Relaxed crystal structures

La2HfPd9 (P4/mmm), relaxed in r2SCAN:
{"group": "P4/mmm", "cell": {"a": 4.128, "c": 12.387}, "sites": [["La", "2g", 0, 0, 0.3293], ["Hf", "1a", 0, 0, 0], ["Pd", "1c", 0.5, 0.5, 0], ["Pd", "2e", 0, 0.5, 0.5], ["Pd", "2h", 0.5, 0.5, 0.3253], ["Pd", "4i", 0, 0.5, 0.151]]}
